Relaxed structures from a DFT study of the etch step (*N)SiF3 + HF(g) → *NH + SiF4(g) (HF breaking the last Si-N back bond; once the site has reacted with 2 HF; the site also has a dative bond) on β-Si3N4(0001) with 6.0 NH2 and 6.0 NH per nm²

They can include metastable forms and reference structures, such as a clean host or a free molecule. Learned potentials proposed many of the starting structures, and made any amorphous part.

A slab (F4H46N68Si45), relaxed in r2SCAN+rVV10 with the first 60 atoms held:
163
Lattice="13.1581 0 0 -6.5791 11.3953 0 0 0 25" pbc="T T F"
H 10.91 0.98 6
H 6.86 1.36 6
H 1.97 1.46 6
H 4.33 4.77 6
H 0.28 5.16 6
H 8.55 5.26 6
H -2.25 8.57 6
H 6.86 8.96 6
H 1.97 9.06 6
H 4.55 1.87 6.36
H -0.66 2.73 6.36
H 9.27 3 6.36
H -2.03 5.66 6.36
H 5.92 6.52 6.36
H 2.69 6.8 6.36
H 4.55 9.46 6.36
H -0.66 10.32 6.36
H -3.89 10.6 6.36
N 8.77 0 7.2
Si 10.49 0.21 7.2
Si 7.73 1.38 7.2
Si 1.52 2.21 7.2
N -0.2 2.39 7.2
N 4.61 2.43 7.2
N 8.75 2.78 7.2
N 2.19 3.8 7.2
Si 3.91 4.01 7.2
Si 1.15 5.18 7.2
Si 8.1 6.01 7.2
N -1.97 6.22 7.2
N 6.38 6.19 7.2
N 2.17 6.58 7.2
N 8.768 7.6 7.2
Si -2.67 7.81 7.2
Si 7.73 8.98 7.2
Si 1.52 9.8 7.2
N -0.2 9.99 7.2
N 4.61 10.02 7.2
N -4.41 10.38 7.2
N 4.39 0 8.65
N 10.98 1.02 8.65
N 1.97 1.37 8.65
N 6.78 1.41 8.65
Si 5.06 1.59 8.65
Si -1.15 2.42 8.65
Si 9.25 3.59 8.65
N -2.19 3.8 8.65
N 4.41 4.82 8.65
N 0.2 5.2 8.65
N 8.55 5.17 8.65
Si -1.52 5.39 8.65
Si 5.43 6.22 8.65
Si 2.67 7.38 8.65
N 4.39 7.6 8.65
N -2.17 8.62 8.65
N 1.97 8.97 8.65
N 6.78 9 8.65
Si 5.06 9.19 8.65
Si -1.15 10.02 8.65
Si -3.91 11.18 8.65
N 8.778 0.011 10.133
Si 10.499 0.203 10.113
Si 7.737 1.396 10.105
Si 1.519 2.216 10.088
N -0.214 2.405 10.105
N 4.63 2.416 10.095
N 8.772 2.794 10.102
N 2.2 3.805 10.134
Si 3.923 3.996 10.112
Si 1.166 5.185 10.082
Si 8.082 6 10.105
N -1.967 6.211 10.093
N 6.353 6.173 10.105
N 2.173 6.596 10.103
N 8.769 7.587 10.124
Si -2.672 7.801 10.102
Si 7.736 8.975 10.103
Si 1.512 9.815 10.102
N -0.212 9.989 10.095
N 4.621 10.011 10.102
N -4.394 10.367 10.092
N 2.013 1.345 11.451
N 0.204 5.191 11.521
N 11.008 1.003 11.583
N 6.79 1.428 11.556
Si 5.065 1.572 11.557
Si -1.143 2.414 11.562
Si 9.253 3.599 11.566
N 4.385 4.791 11.582
N 8.555 5.177 11.556
Si -1.514 5.398 11.553
Si 5.406 6.19 11.572
Si 2.656 7.419 11.563
N -2.169 8.597 11.553
N 1.964 8.992 11.555
N 6.798 8.995 11.557
Si 5.083 9.172 11.56
Si -1.153 9.992 11.56
Si -3.899 11.175 11.551
N -2.173 3.796 11.698
N 4.377 7.587 11.663
N -2.18 11.374 11.655
H 2.232 1.97 12.223
N 4.512 2.417 12.934
N 8.746 2.719 12.94
Si 1.167 5.172 12.93
N 6.439 6.213 12.931
N -1.995 6.261 12.946
N -0.153 9.977 12.942
N 4.588 10.046 12.944
N -4.467 10.371 12.945
Si 10.46 0.197 13.035
H 0.34 1.39 12.957
Si 7.708 1.357 13.022
Si 8.131 6.022 13.013
N 2.094 6.589 12.961
Si -2.667 7.844 13.034
Si 7.724 8.97 13.032
Si 1.538 9.794 13.036
N -0.154 2.283 13.05
Si 3.886 4.005 13.062
N 8.759 -0.001 13.16
N -4.372 7.609 13.171
N 2.186 3.864 13.278
H 4.1 1.785 13.613
H -2.475 5.653 13.611
H 6.082 6.855 13.637
H 4.207 9.412 13.645
H -0.9 2.124 13.736
H 9.458 2.754 13.663
H 2.84 6.526 13.655
H -0.529 10.599 13.654
H -3.874 10.531 13.753
H -0.829 4.64 14.231
N 6.72 1.295 14.426
N 0.168 4.751 14.365
N 4.421 4.894 14.434
N 8.704 5.187 14.421
N -2.231 8.721 14.447
N 6.736 8.859 14.444
N 10.883 1.012 14.505
F 2.028 1.663 14.542
H 5.409 5.061 14.546
N 2.127 9.017 14.453
H 6.035 2.018 14.586
Si 1.213 3.091 14.567
H 8.324 4.266 14.59
H 6.104 9.622 14.635
H 1.833 8.09 14.72
H -1.25 8.836 14.654
H 11.762 0.882 14.989
H 0.293 5.393 15.146
H 10.141 1.068 15.187
H 7.149 0.979 15.282
H 3.983 4.621 15.303
H 8.676 5.743 15.265
H -2.749 8.467 15.276
H 7.24 8.599 15.28
H 2.233 9.611 15.262
F 0.048 2.502 15.579
F 2.074 3.751 15.881
H 1.973 5.244 16.255
F 1.78 6.177 16.313

A slab (F4H46N68Si45), relaxed in r2SCAN+rVV10 with the first 60 atoms held:
163
Lattice="13.1581 0 0 -6.5791 11.3953 0 0 0 25" pbc="T T F"
H 10.91 0.98 6
H 6.86 1.36 6
H 1.97 1.46 6
H 4.33 4.77 6
H 0.28 5.16 6
H 8.55 5.26 6
H -2.25 8.57 6
H 6.86 8.96 6
H 1.97 9.06 6
H 4.55 1.87 6.36
H -0.66 2.73 6.36
H 9.27 3 6.36
H -2.03 5.66 6.36
H 5.92 6.52 6.36
H 2.69 6.8 6.36
H 4.55 9.46 6.36
H -0.66 10.32 6.36
H -3.89 10.6 6.36
N 8.77 0 7.2
Si 10.49 0.21 7.2
Si 7.73 1.38 7.2
Si 1.52 2.21 7.2
N -0.2 2.39 7.2
N 4.61 2.43 7.2
N 8.75 2.78 7.2
N 2.19 3.8 7.2
Si 3.91 4.01 7.2
Si 1.15 5.18 7.2
Si 8.1 6.01 7.2
N -1.97 6.22 7.2
N 6.38 6.19 7.2
N 2.17 6.58 7.2
N 8.768 7.6 7.2
Si -2.67 7.81 7.2
Si 7.73 8.98 7.2
Si 1.52 9.8 7.2
N -0.2 9.99 7.2
N 4.61 10.02 7.2
N -4.41 10.38 7.2
N 4.39 0 8.65
N 10.98 1.02 8.65
N 1.97 1.37 8.65
N 6.78 1.41 8.65
Si 5.06 1.59 8.65
Si -1.15 2.42 8.65
Si 9.25 3.59 8.65
N -2.19 3.8 8.65
N 4.41 4.82 8.65
N 0.2 5.2 8.65
N 8.55 5.17 8.65
Si -1.52 5.39 8.65
Si 5.43 6.22 8.65
Si 2.67 7.38 8.65
N 4.39 7.6 8.65
N -2.17 8.62 8.65
N 1.97 8.97 8.65
N 6.78 9 8.65
Si 5.06 9.19 8.65
Si -1.15 10.02 8.65
Si -3.91 11.18 8.65
N 8.769 0.006 10.121
Si 10.488 0.198 10.101
Si 7.737 1.396 10.102
Si 1.51 2.213 10.095
N -0.217 2.399 10.094
N 4.634 2.417 10.098
N 8.76 2.798 10.099
Si 3.929 3.997 10.121
Si 1.166 5.185 10.092
Si 8.085 6.005 10.103
N -1.951 6.213 10.1
N 6.357 6.182 10.099
N 2.176 6.595 10.103
N -4.384 7.592 10.127
Si -2.663 7.799 10.106
Si 7.739 8.981 10.104
Si 1.509 9.813 10.099
N -0.213 9.985 10.093
N 4.62 10.01 10.098
N -4.39 10.372 10.094
N 2.204 3.803 10.167
N 2.017 1.345 11.461
Si -1.169 2.405 11.544
N 0.223 5.185 11.546
N 10.975 1.005 11.554
N 6.796 1.424 11.557
Si 5.074 1.567 11.552
Si 9.247 3.606 11.559
N 4.406 4.796 11.596
N 8.551 5.185 11.555
Si -1.504 5.386 11.561
Si 5.417 6.21 11.566
Si 2.659 7.423 11.559
N -2.157 8.593 11.558
N 1.966 8.996 11.553
N 6.805 9.018 11.563
Si 5.086 9.185 11.561
Si -1.144 9.99 11.561
Si -3.891 11.176 11.554
N -2.19 3.8 11.663
N 4.38 7.598 11.66
N -2.173 11.371 11.654
H 2.252 1.972 12.225
N -0.195 2.422 12.948
N 4.518 2.414 12.923
N 8.743 2.734 12.941
N 6.457 6.257 12.914
N -0.142 9.989 12.943
N 4.584 10.06 12.942
Si 10.474 0.222 13.02
Si 7.716 1.366 13.023
H 0.442 1.637 13.029
Si 1.176 5.158 12.966
Si 8.143 6.036 13.01
N -1.975 6.254 12.957
N 2.109 6.58 12.953
Si -2.648 7.834 13.037
Si 7.739 8.981 13.034
Si 1.551 9.809 13.031
N -4.428 10.375 12.966
Si 3.984 4.023 13.099
N 8.771 0.012 13.169
N -4.355 7.62 13.177
N 2.282 3.937 13.468
H 9.475 2.737 13.647
H -2.424 5.641 13.638
H 2.86 6.549 13.641
H 6.103 6.905 13.617
H 4.188 9.428 13.638
H -0.512 10.626 13.645
H 4.189 1.799 13.658
H -3.722 10.391 13.699
H -0.793 2.441 13.763
N 6.724 1.296 14.43
H -0.644 4.505 14.401
N 8.694 5.197 14.421
N -2.215 8.726 14.447
N 6.739 8.87 14.438
N 2.142 9.024 14.445
N 10.905 1.066 14.482
N 0.276 4.915 14.502
N 4.605 4.882 14.454
H 5.595 5.075 14.475
H 6.071 2.042 14.621
H 8.34 4.263 14.571
H -1.234 8.865 14.64
H 6.091 9.626 14.603
H 1.785 8.123 14.723
H 11.838 0.969 14.859
Si 1.695 3.562 15.05
H 0.169 5.758 15.062
H 10.239 0.907 15.226
H 7.176 0.977 15.274
H 8.648 5.743 15.271
H -2.711 8.449 15.283
H 7.243 8.644 15.284
H 2.21 9.626 15.254
F 2.871 2.483 15.427
H 4.267 4.592 15.36
F 0.513 2.615 15.592
F 2.125 4.586 16.269
H 1.629 6.08 16.534
F 1.201 6.921 16.494

A slab (F4H46N68Si45), relaxed in r2SCAN+rVV10 with the first 60 atoms held:
163
Lattice="13.1581 0 0 -6.5791 11.3953 0 0 0 25" pbc="T T F"
H 10.91 0.98 6
H 6.86 1.36 6
H 1.97 1.46 6
H 4.33 4.77 6
H 0.28 5.16 6
H 8.55 5.26 6
H -2.25 8.57 6
H 6.86 8.96 6
H 1.97 9.06 6
H 4.55 1.87 6.36
H -0.66 2.73 6.36
H 9.27 3 6.36
H -2.03 5.66 6.36
H 5.92 6.52 6.36
H 2.69 6.8 6.36
H 4.55 9.46 6.36
H -0.66 10.32 6.36
H -3.89 10.6 6.36
N 8.77 0 7.2
Si 10.49 0.21 7.2
Si 7.73 1.38 7.2
Si 1.52 2.21 7.2
N -0.2 2.39 7.2
N 4.61 2.43 7.2
N 8.75 2.78 7.2
N 2.19 3.8 7.2
Si 3.91 4.01 7.2
Si 1.15 5.18 7.2
Si 8.1 6.01 7.2
N -1.97 6.22 7.2
N 6.38 6.19 7.2
N 2.17 6.58 7.2
N 8.768 7.6 7.2
Si -2.67 7.81 7.2
Si 7.73 8.98 7.2
Si 1.52 9.8 7.2
N -0.2 9.99 7.2
N 4.61 10.02 7.2
N -4.41 10.38 7.2
N 4.39 0 8.65
N 10.98 1.02 8.65
N 1.97 1.37 8.65
N 6.78 1.41 8.65
Si 5.06 1.59 8.65
Si -1.15 2.42 8.65
Si 9.25 3.59 8.65
N -2.19 3.8 8.65
N 4.41 4.82 8.65
N 0.2 5.2 8.65
N 8.55 5.17 8.65
Si -1.52 5.39 8.65
Si 5.43 6.22 8.65
Si 2.67 7.38 8.65
N 4.39 7.6 8.65
N -2.17 8.62 8.65
N 1.97 8.97 8.65
N 6.78 9 8.65
Si 5.06 9.19 8.65
Si -1.15 10.02 8.65
Si -3.91 11.18 8.65
N 8.77 0.006 10.122
Si 10.489 0.2 10.1
Si 7.74 1.396 10.1
Si 1.505 2.212 10.094
N -0.219 2.399 10.093
N 4.633 2.422 10.091
N 8.76 2.8 10.099
Si 3.919 4 10.114
Si 1.159 5.184 10.114
Si 8.083 6.004 10.103
N -1.939 6.215 10.102
N 6.355 6.182 10.1
N 2.176 6.592 10.102
N 8.774 7.59 10.128
Si -2.662 7.796 10.105
Si 7.739 8.98 10.104
Si 1.509 9.812 10.1
N -0.214 9.986 10.094
N 4.618 10.013 10.096
N -4.39 10.372 10.094
N 2.199 3.8 10.17
N 2.009 1.341 11.459
Si 5.077 1.569 11.536
Si -1.171 2.415 11.542
N 10.977 1.009 11.552
N 6.797 1.422 11.553
Si 9.247 3.613 11.559
N 4.389 4.807 11.587
N 0.241 5.185 11.585
N 8.537 5.185 11.558
Si -1.488 5.387 11.568
Si 5.412 6.216 11.563
Si 2.66 7.416 11.556
N -2.17 8.604 11.555
N 1.964 8.993 11.555
N 6.801 9.024 11.56
Si 5.082 9.191 11.558
Si -1.15 9.993 11.558
Si -3.894 11.176 11.554
N -2.192 3.807 11.656
N 4.381 7.605 11.657
N -2.175 11.377 11.655
H 2.244 1.965 12.224
N 4.525 2.432 12.894
N -0.189 2.458 12.937
N 8.742 2.739 12.941
N -2.026 6.265 12.927
N 6.441 6.251 12.919
N 2.135 6.558 12.939
N -0.148 9.994 12.942
N 4.578 10.066 12.937
Si 10.47 0.231 13.016
Si 7.714 1.373 13.021
Si 8.131 6.037 13.013
Si -2.677 7.842 13.026
Si 7.722 8.991 13.036
Si 1.545 9.813 13.027
N -4.435 10.38 12.97
H 0.418 1.659 13.072
Si 3.994 4.032 13.09
Si 1.134 5.183 13.084
N 8.767 0.016 13.172
N -4.38 7.628 13.184
H 9.478 2.732 13.643
N 2.291 3.939 13.579
H -2.408 5.645 13.638
H 6.092 6.895 13.628
H 4.184 9.433 13.632
H -0.512 10.645 13.635
H 4.292 1.812 13.659
H 2.778 6.688 13.712
H -3.727 10.389 13.701
H -0.759 2.595 13.759
N 6.717 1.309 14.429
N 8.674 5.201 14.428
N -2.226 8.723 14.439
N 6.718 8.883 14.44
N 2.124 9.032 14.444
N 10.903 1.082 14.472
N 4.703 4.626 14.537
H 5.703 4.769 14.487
N 0.208 5.335 14.538
H 8.347 4.256 14.569
H -0.3 6.212 14.57
H -1.249 8.912 14.605
H 6.075 9.642 14.607
H 6.104 2.079 14.652
H -0.463 4.606 14.737
H 1.823 8.117 14.735
H 11.853 1.023 14.811
H 4.296 5.431 14.996
Si 2.083 3.272 15.111
H 10.273 0.877 15.236
H 2.265 9.628 15.246
H 7.171 0.961 15.262
F 3.033 2.021 15.334
H 8.609 5.741 15.281
H -2.701 8.446 15.286
H 7.222 8.65 15.285
F 0.66 2.684 15.491
F 2.848 6.703 16.075
H 2.488 5.854 16.255
F 2.39 4.208 16.375

A slab (F4H46N68Si45), relaxed in r2SCAN+rVV10 with the first 60 atoms held:
163
Lattice="13.1581 0 0 -6.5791 11.3953 0 0 0 25" pbc="T T F"
H 10.91 0.98 6
H 6.86 1.36 6
H 1.97 1.46 6
H 4.33 4.77 6
H 0.28 5.16 6
H 8.55 5.26 6
H -2.25 8.57 6
H 6.86 8.96 6
H 1.97 9.06 6
H 4.55 1.87 6.36
H -0.66 2.73 6.36
H 9.27 3 6.36
H -2.03 5.66 6.36
H 5.92 6.52 6.36
H 2.69 6.8 6.36
H 4.55 9.46 6.36
H -0.66 10.32 6.36
H -3.89 10.6 6.36
N 8.77 0 7.2
Si 10.49 0.21 7.2
Si 7.73 1.38 7.2
Si 1.52 2.21 7.2
N -0.2 2.39 7.2
N 4.61 2.43 7.2
N 8.75 2.78 7.2
N 2.19 3.8 7.2
Si 3.91 4.01 7.2
Si 1.15 5.18 7.2
Si 8.1 6.01 7.2
N -1.97 6.22 7.2
N 6.38 6.19 7.2
N 2.17 6.58 7.2
N 8.768 7.6 7.2
Si -2.67 7.81 7.2
Si 7.73 8.98 7.2
Si 1.52 9.8 7.2
N -0.2 9.99 7.2
N 4.61 10.02 7.2
N -4.41 10.38 7.2
N 4.39 0 8.65
N 10.98 1.02 8.65
N 1.97 1.37 8.65
N 6.78 1.41 8.65
Si 5.06 1.59 8.65
Si -1.15 2.42 8.65
Si 9.25 3.59 8.65
N -2.19 3.8 8.65
N 4.41 4.82 8.65
N 0.2 5.2 8.65
N 8.55 5.17 8.65
Si -1.52 5.39 8.65
Si 5.43 6.22 8.65
Si 2.67 7.38 8.65
N 4.39 7.6 8.65
N -2.17 8.62 8.65
N 1.97 8.97 8.65
N 6.78 9 8.65
Si 5.06 9.19 8.65
Si -1.15 10.02 8.65
Si -3.91 11.18 8.65
N 8.769 0.006 10.124
Si 10.488 0.202 10.1
Si 7.739 1.397 10.101
Si 1.5 2.211 10.096
N -0.223 2.4 10.094
N 4.631 2.422 10.091
N 8.759 2.8 10.099
Si 3.917 4 10.115
Si 1.156 5.187 10.122
Si 8.086 6.003 10.103
N -1.939 6.214 10.103
N 6.359 6.182 10.096
N 2.177 6.591 10.096
N -4.382 7.589 10.129
Si -2.66 7.796 10.105
Si 7.742 8.979 10.103
Si 1.508 9.813 10.097
N -0.215 9.984 10.095
N 4.619 10.016 10.094
N -4.384 10.367 10.093
N 2.195 3.802 10.18
N 2.009 1.334 11.453
Si 5.074 1.569 11.535
Si 2.679 7.422 11.536
N 1.964 8.988 11.549
N 10.977 1.006 11.552
N 6.795 1.42 11.554
Si -1.17 2.408 11.554
Si 9.247 3.607 11.561
N 4.398 4.809 11.584
N 0.239 5.208 11.608
N 8.533 5.18 11.559
Si -1.496 5.384 11.569
Si 5.417 6.221 11.556
N 4.394 7.613 11.639
N -2.164 8.596 11.559
N 6.807 9.029 11.559
Si 5.09 9.201 11.556
Si -1.148 9.991 11.56
Si -3.892 11.173 11.554
N -2.189 3.804 11.654
N -2.173 11.375 11.657
H 2.187 1.949 12.238
N -0.181 2.439 12.93
N 4.522 2.437 12.893
N 8.748 2.73 12.942
N -2.052 6.246 12.938
N 6.436 6.26 12.919
N 2.199 6.543 12.914
N -0.146 9.991 12.942
N 4.579 10.071 12.934
Si 10.471 0.235 13.022
Si 7.716 1.367 13.02
Si 8.123 6.038 13.011
Si -2.683 7.839 13.029
Si 7.721 8.996 13.04
Si 1.549 9.806 13.019
N -4.431 10.381 12.972
Si 4.003 4.041 13.087
Si 1.15 5.208 13.092
N 8.765 0.004 13.177
H 0.372 1.628 13.158
N -4.385 7.627 13.18
H 9.501 2.686 13.628
N 2.301 3.96 13.599
H -2.527 5.616 13.587
H 2.886 6.657 13.649
H 6.095 6.923 13.615
H -0.504 10.648 13.633
H 4.308 1.82 13.665
H -0.558 2.9 13.743
H 4.256 9.439 13.662
H -3.724 10.388 13.705
H -0.704 5.851 14.34
N 6.713 1.306 14.427
N 8.669 5.199 14.418
N -2.229 8.723 14.436
N 6.719 8.893 14.445
N 2.096 8.972 14.436
N 10.861 1.115 14.461
H 8.388 4.238 14.546
N 4.71 4.641 14.536
H 5.702 4.837 14.492
N 0.129 5.289 14.476
H 6.114 2.092 14.642
H 1.657 8.085 14.636
H -1.25 8.903 14.598
H 11.824 1.184 14.749
H 6.172 9.717 14.653
Si 2.138 3.299 15.133
H 4.257 5.38 15.054
H 10.303 0.818 15.252
H 7.185 0.991 15.263
H 0.576 5.541 15.348
H 8.635 5.721 15.282
H -2.705 8.456 15.285
H 7.26 8.659 15.269
H 2.112 9.55 15.265
F 3.173 2.135 15.432
F 0.773 2.54 15.501
H 0.606 0.909 16.083
F 0.305 0.052 16.292
F 2.272 4.344 16.318

A slab (F3H45N68Si45), relaxed in r2SCAN+rVV10 with the first 60 atoms held:
161
Lattice="13.1581 0 0 -6.5791 11.3953 0 0 0 25" pbc="T T F"
H 10.91 0.98 6
H 6.86 1.36 6
H 1.97 1.46 6
H 4.33 4.77 6
H 0.28 5.16 6
H 8.55 5.26 6
H -2.25 8.57 6
H 6.86 8.96 6
H 1.97 9.06 6
H 4.55 1.87 6.36
H -0.66 2.73 6.36
H 9.27 3 6.36
H -2.03 5.66 6.36
H 5.92 6.52 6.36
H 2.69 6.8 6.36
H 4.55 9.46 6.36
H -0.66 10.32 6.36
H -3.89 10.6 6.36
N 8.77 0 7.2
Si 10.49 0.21 7.2
Si 7.73 1.38 7.2
Si 1.52 2.21 7.2
N -0.2 2.39 7.2
N 4.61 2.43 7.2
N 8.75 2.78 7.2
N 2.19 3.8 7.2
Si 3.91 4.01 7.2
Si 1.15 5.18 7.2
Si 8.1 6.01 7.2
N -1.97 6.22 7.2
N 6.38 6.19 7.2
N 2.17 6.58 7.2
N 8.768 7.6 7.2
Si -2.67 7.81 7.2
Si 7.73 8.98 7.2
Si 1.52 9.8 7.2
N -0.2 9.99 7.2
N 4.61 10.02 7.2
N -4.41 10.38 7.2
N 4.39 0 8.65
N 10.98 1.02 8.65
N 1.97 1.37 8.65
N 6.78 1.41 8.65
Si 5.06 1.59 8.65
Si -1.15 2.42 8.65
Si 9.25 3.59 8.65
N -2.19 3.8 8.65
N 4.41 4.82 8.65
N 0.2 5.2 8.65
N 8.55 5.17 8.65
Si -1.52 5.39 8.65
Si 5.43 6.22 8.65
Si 2.67 7.38 8.65
N 4.39 7.6 8.65
N -2.17 8.62 8.65
N 1.97 8.97 8.65
N 6.78 9 8.65
Si 5.06 9.19 8.65
Si -1.15 10.02 8.65
Si -3.91 11.18 8.65
N 8.775 0.008 10.13
Si 10.496 0.202 10.11
Si 7.737 1.396 10.104
Si 1.516 2.215 10.091
N -0.214 2.406 10.101
N 4.631 2.416 10.096
N 8.769 2.795 10.101
N 2.2 3.805 10.137
Si 3.923 3.996 10.112
Si 1.165 5.185 10.086
Si 8.084 6.002 10.104
N -1.961 6.212 10.096
N 6.356 6.176 10.103
N 2.173 6.596 10.103
N 8.772 7.589 10.125
Si -2.668 7.8 10.104
Si 7.738 8.977 10.103
Si 1.509 9.813 10.1
N -0.214 9.988 10.096
N 4.621 10.01 10.101
N -4.392 10.369 10.093
N 2.011 1.346 11.455
N 0.21 5.194 11.535
N 10.997 1.005 11.574
N 6.792 1.428 11.556
Si 5.068 1.574 11.558
Si -1.149 2.412 11.555
Si 9.253 3.601 11.563
N 4.391 4.793 11.58
N 8.554 5.179 11.555
Si -1.51 5.395 11.558
Si 5.411 6.193 11.57
Si 2.661 7.42 11.561
N -2.164 8.594 11.556
N 1.963 8.99 11.554
N 6.801 8.997 11.558
Si 5.085 9.176 11.56
Si -1.153 9.994 11.562
Si -3.9 11.179 11.553
N -2.177 3.798 11.685
N 4.381 7.59 11.661
N -2.18 11.376 11.658
H 2.198 1.968 12.238
N 4.532 2.422 12.941
N 8.747 2.726 12.941
Si 1.184 5.163 12.939
N 6.439 6.213 12.931
N -0.15 9.988 12.944
N 4.589 10.052 12.941
N -4.456 10.365 12.946
Si 10.467 0.206 13.032
H 0.314 1.425 13.006
Si 7.712 1.364 13.021
N -0.179 2.321 13.025
Si 8.13 6.02 13.013
N -1.99 6.255 12.955
N 2.117 6.581 12.964
Si -2.665 7.839 13.035
Si 7.728 8.969 13.032
Si 1.542 9.807 13.026
Si 3.905 4.01 13.064
N 8.764 0.006 13.163
N -4.37 7.606 13.175
N 2.207 3.86 13.29
H 4.102 1.792 13.612
H -2.476 5.643 13.612
H 2.9 6.481 13.615
H 6.081 6.853 13.639
H 4.212 9.42 13.647
H -0.515 10.632 13.643
H -0.902 2.238 13.741
H 9.469 2.743 13.654
H -3.845 10.506 13.745
H -0.771 4.698 14.34
N 6.723 1.294 14.428
N 0.235 4.789 14.421
N 4.41 4.914 14.439
N 8.704 5.187 14.422
N -2.231 8.724 14.445
N 6.737 8.864 14.443
N 2.131 9.014 14.44
N 10.876 1.029 14.504
F 2.07 1.675 14.568
H 6.033 2.015 14.579
H 8.332 4.262 14.589
H 5.394 5.071 14.593
H 1.832 8.073 14.636
H -1.252 8.875 14.637
H 6.113 9.637 14.627
Si 1.315 3.133 14.657
H 11.776 0.954 14.959
H 10.15 0.995 15.204
H 0.414 5.411 15.204
H 7.176 1.018 15.287
H 3.92 4.663 15.289
H 8.668 5.744 15.265
H -2.738 8.472 15.281
H 7.246 8.617 15.28
H 2.158 9.582 15.274
F 0.092 2.521 15.58
F 2.14 3.779 15.917
